Relaxed structures from a DFT study of the aqueous cleavage of the Si-O bond of Si(OH)3-OH by HF with HCl; 3 further explicit waters, its parts already together

They can include metastable forms and fragments. Learned potentials proposed many of the starting structures.

The reactants' complex (1 Cl, 1 F, 12 H, 7 O and 1 Si atoms, singlet), relaxed in B3LYP-D4 in a continuum of water:
22
pbc="F F F"
O -1.604 0.786 -1.298
Si -0.6 -0.313 -1.996
O -0.823 -0.507 -3.597
O -0.915 -1.763 -1.362
O 0.92 0.259 -1.684
F -0.031 2.11 1.995
Cl -0.971 -2.21 1.694
O 1.997 -1.303 1.821
O 1.81 0.953 0.709
O -1.85 0.731 1.426
H -1.524 1.723 -1.541
H -1.894 0.784 0.437
H -0.914 -1.912 -0.382
H 1.672 -0.132 -2.159
H 2.275 -1.246 2.75
H 1.091 1.467 1.209
H 1.068 -1.649 1.843
H 1.918 0.032 1.194
H 1.462 0.747 -0.212
H -0.58 0.206 -4.207
H -0.915 1.453 1.748
H -1.593 -0.214 1.613

The products' complex (1 Cl, 1 F, 12 H, 7 O and 1 Si atoms, singlet), relaxed in B3LYP-D4 in a continuum of water:
22
pbc="F F F"
O 0.134 1.677 0.761
Si -0.729 0.674 1.709
O -2.078 0.131 0.989
O 0.223 -0.484 2.319
O 0.751 -1.329 -1.46
F -1.227 1.496 3
Cl -1.968 -0.206 -2.083
O 0.519 -2.71 0.75
O -1.126 2.74 -1.298
O 2.149 0.636 -0.744
H 1.534 1.082 -0.11
H -2.091 -0.008 0.009
H 0.36 -1.31 1.796
H -0.161 -0.958 -1.691
H 1.364 -0.522 -1.179
H -0.25 -3.304 0.789
H 0.642 -1.914 -0.641
H -1.404 1.894 -1.72
H -0.521 3.154 -1.934
H -0.33 2.167 0.017
H 2.919 0.363 -0.219
H 1.29 -3.27 0.94

An intermediate (1 Cl, 1 F, 12 H, 7 O and 1 Si atoms, singlet), relaxed in B3LYP-D4 in a continuum of water:
22
pbc="F F F"
O -1.575 -0.331 -0.803
Si -1.124 -1.01 0.702
O 0.55 -1.079 0.175
O -1.153 -2.671 0.874
O -0.668 0.037 1.935
F -2.777 -0.889 1.198
Cl 1.37 2.398 -2.54
O -0.302 -0.017 -2.867
O 1.3 1.902 2.058
O 2.131 0.801 -0.097
H -2.52 -0.146 -0.92
H 0.777 -1.846 -0.37
H -2.013 -3.024 1.143
H -1.417 0.344 2.467
H -0.851 -0.169 -1.934
H 1.889 1.361 -0.897
H 0.296 -0.775 -3.002
H 0.283 0.816 -2.779
H 0.574 1.228 2.12
H 1.867 1.75 2.829
H 1.447 -0.023 -0.039
H 1.916 1.344 0.746

An intermediate (1 Cl, 1 F, 12 H, 7 O and 1 Si atoms, singlet), relaxed in B3LYP-D4 in a continuum of water:
22
pbc="F F F"
O -1.485 0.529 0.073
Si -1.145 -0.461 1.401
O 0.609 -0.574 0.793
O -1.204 -2.107 1.19
O -0.503 0.246 2.758
F -2.748 -0.354 1.961
Cl 1.655 2.698 -2.217
O -0.309 0.505 -2.181
O 1.029 -1.69 -1.648
O 1.972 1.622 0.688
H -2.404 0.835 0.021
H 0.778 -1.071 -0.048
H -2.067 -2.502 1.384
H -1.163 0.531 3.406
H -0.805 0.561 -1.276
H 1.884 2.027 -0.212
H 0.226 -0.349 -2.127
H 0.363 1.279 -2.216
H 1.954 -1.759 -1.935
H 0.617 -2.542 -1.868
H 1.142 0.293 0.752
H 1.604 2.281 1.298

An intermediate (1 Cl, 1 F, 12 H, 7 O and 1 Si atoms, singlet), relaxed in B3LYP-D4 in a continuum of water:
22
pbc="F F F"
O 0.53 2.526 0.721
Si -0.169 1.06 1.021
O 1.483 0.322 0.622
O -0.063 0.255 2.46
O -0.815 0.19 -0.317
F -1.702 1.691 1.321
Cl 2.755 0.884 -2.029
O 1.627 -2.321 0.534
O 0.499 -1.279 -1.834
O -3.281 0.232 -0.984
H -0.073 3.282 0.778
H 1.939 0.593 -0.239
H -0.844 0.334 3.027
H -1.81 0.242 -0.569
H -0.273 -0.447 -0.98
H 2.508 -2.721 0.616
H 1.063 -2.807 1.158
H 1.573 -0.676 0.692
H 0.909 -1.89 -1.184
H 1.24 -0.677 -2.095
H -3.378 0.132 -1.946
H -3.717 1.075 -0.774

An intermediate (1 Cl, 1 F, 12 H, 7 O and 1 Si atoms, singlet), relaxed in B3LYP-D4 in a continuum of water:
22
pbc="F F F"
O -1.698 0.403 -0.06
Si -1.625 -0.867 1.04
O -1.642 -0.514 2.656
O -1.27 -2.373 0.48
O 0.331 -0.499 1.102
F -3.276 -1.128 1.01
Cl 1.677 -2.537 -0.672
O 1.403 -0.196 -2.7
O 0.141 1.572 -1.395
O 1.426 2.001 0.86
H -2.593 0.612 -0.371
H 1.106 2.738 1.407
H -0.368 -2.572 0.15
H 0.69 0.424 1.094
H 1.496 -0.989 -2.113
H 0.741 1.867 -0.646
H 0.656 0.854 -1.946
H 0.901 -0.502 -3.472
H 0.911 -1.051 0.508
H -0.778 -0.366 3.064
H -0.624 1.091 -0.912
H 2.395 2.031 0.916
